Relaxed crystal structures

InAlSe2S (P3m1), relaxed in r2SCAN+rVV10:
{"group": "P3m1", "cell": {"a": 3.86, "c": 9.371}, "sites": [["In", "1a", 0, 0, 0], ["Al", "1b", "1/3", "2/3", 0.4302], ["Se", "1a", 0, 0, 0.5398], ["Se", "1b", "1/3", "2/3", 0.1828], ["S", "1c", "2/3", "1/3", 0.8677]]}

InAlSe2S (P61), relaxed in r2SCAN+rVV10:
{"group": "P6_1", "cell": {"a": 6.917, "c": 18.212}, "sites": [["In", "6a", -0.0104, 0.3403, 0], ["Al", "6a", 0.3157, 1.0129, 0.0298], ["S", "6a", -0.0055, 0.7148, 0.9884], ["Se", "6a", 0.3783, 0.3622, 0.9858], ["Se", "6a", 0.6231, 0.9536, 0.0132]]}

InAlSe2S (Cmc21), relaxed in r2SCAN+rVV10:
{"group": "Cmc2_1", "cell": {"a": 3.846, "b": 20.06, "c": 6.371}, "sites": [["In", "4a", 0, 0.3368, 0], ["Al", "4a", 0, 0.8858, 0.4346], ["Se", "4a", 0, 0.779, 0.2537], ["Se", "4a", 0, 0.9028, 0.8017], ["S", "4a", 0, 0.4319, 0.3004]]}

InAlSe2S (I41/amd), relaxed in r2SCAN+rVV10:
{"group": "I4_1/amd", "origin": 2, "cell": {"a": 7.582, "c": 31.767}, "sites": [["In", "8e", 0, 0.25, 0.1988], ["In", "8c", 0, 0, 0], ["Al", "16h", 0, 0.9813, 0.3367], ["Se", "16h", 0, 1.0026, 0.2547], ["Se", "16h", 0, 0.0144, 0.085], ["S", "16h", 0, 0.0365, 0.4108]]}

InAlSe2S (Cc), relaxed in r2SCAN+rVV10:
{"group": "Cc", "cell": {"a": 11.918, "b": 6.967, "c": 7.28, "beta": 123.97}, "sites": [["In", "4a", 0.005, 0.0783, 0], ["Al", "4a", 0.8696, 0.567, 0.0944], ["S", "4a", 0.9962, 0.4505, 0.9747], ["Se", "4a", 0.8257, 0.9024, 0.0406], ["Se", "4a", 0.6729, 0.3744, 0.956]]}

InAlSe2S (Cc), relaxed in r2SCAN+rVV10:
{"group": "Cc", "cell": {"a": 6.761, "b": 11.964, "c": 6.609, "beta": 104.51}, "sites": [["Al", "4a", 0, 0.4243, 0], ["In", "4a", 0.0293, 0.7518, -0.0002], ["Se", "4a", 0.1489, 0.073, 0.3581], ["S", "4a", 0.1395, 0.4298, 0.3572], ["Se", "4a", 0.1277, 0.7522, 0.4066]]}

InAlSe2S (P61), relaxed in r2SCAN+rVV10:
{"group": "P6_1", "cell": {"a": 6.89, "c": 18.63}, "sites": [["In", "6a", 0.993, 0.3248, 0], ["Al", "6a", 0.3403, 0.0144, 0.0286], ["Se", "6a", 0.9867, 0.7051, 0.9904], ["Se", "6a", 0.3828, 0.355, 0.9838], ["S", "6a", 0.6367, 0.964, 0.0189]]}

InAlSe2S (Cc), relaxed in r2SCAN+rVV10:
{"group": "Cc", "cell": {"a": 6.74, "b": 11.916, "c": 6.741, "beta": 105.46}, "sites": [["Al", "4a", 0, 0.419, 0], ["In", "4a", 0.0405, 0.758, 0.0098], ["S", "4a", 0.1657, 0.0763, 0.3788], ["Se", "4a", 0.1665, 0.4284, 0.3687], ["Se", "4a", 0.1381, 0.7565, 0.4117]]}

InAlSe2S (C2/m), relaxed in r2SCAN+rVV10:
{"group": "C2/m", "cell": {"a": 17.509, "b": 3.815, "c": 7.384, "beta": 101.84}, "sites": [["Al", "4i", 0.085, 0, 0.794], ["In", "4i", 0.3621, 0, 0.6893], ["Se", "4i", 0.1725, 0, 0.0877], ["S", "4i", 0.487, 0, 0.2445], ["Se", "4i", 0.831, 0, 0.4257]]}

InAlSe2S (Cc), relaxed in r2SCAN+rVV10:
{"group": "Cc", "cell": {"a": 6.916, "b": 12.028, "c": 12.147, "beta": 90.85}, "sites": [["In", "4a", 0.165, 0.3388, 0], ["In", "4a", 0.3354, 0.8319, 0.2515], ["Al", "4a", 0.1612, 0.0076, 0.0456], ["Al", "4a", 0.3478, 0.4946, 0.2939], ["S", "4a", 0.3531, 0.5227, 0.9821], ["S", "4a", 0.1531, 0.0196, 0.2342], ["Se", "4a", 0.3617, 0.1518, 0.9778], ["Se", "4a", 0.2899, 0.8261, 0.0212], ["Se", "4a", 0.7121, 0.8255, 0.2258], ["Se", "4a", 0.1352, 0.6474, 0.2696]]}

InAlSe2S (P61), relaxed in r2SCAN:
{"group": "P6_1", "cell": {"a": 6.984, "c": 18.334}, "sites": [["In", "6a", 0.9938, 0.3423, 0], ["Al", "6a", 0.3196, 0.0166, 0.03], ["S", "6a", 1.004, 0.7176, 0.988], ["Se", "6a", 0.3779, 0.3604, 0.9851], ["Se", "6a", 0.6266, 0.9606, 0.0143]]}

InAlSe2S (Cc), relaxed in r2SCAN:
{"group": "Cc", "cell": {"a": 6.843, "b": 12.095, "c": 6.639, "beta": 104.23}, "sites": [["Al", "4a", 0, 0.4245, 0], ["In", "4a", 0.0307, 0.7517, 0.0001], ["Se", "4a", 0.1534, 0.0756, 0.3598], ["S", "4a", 0.1336, 0.4298, 0.3557], ["Se", "4a", 0.1325, 0.7486, 0.4056]]}

InAlSe2S (Pnma), relaxed in r2SCAN+rVV10:
{"group": "Pnma", "cell": {"a": 10.242, "b": 3.804, "c": 13.4}, "sites": [["In", "4c", 0.1126, 0.25, 0.1104], ["Al", "4c", 0.2631, 0.25, 0.7906], ["S", "4c", 0.1149, 0.25, 0.3136], ["Se", "4c", 0.2046, 0.25, 0.6171], ["Se", "4c", 0.0811, 0.25, 0.9021]]}

InAlSe2S (Cmc21), relaxed in r2SCAN+rVV10:
{"group": "Cmc2_1", "cell": {"a": 3.9, "b": 19.855, "c": 6.349}, "sites": [["In", "4a", 0, 0.3295, 0], ["Al", "4a", 0, 0.8795, 0.4321], ["S", "4a", 0, 0.7786, 0.2566], ["Se", "4a", 0, 0.8942, 0.8001], ["Se", "4a", 0, 0.4349, 0.2905]]}
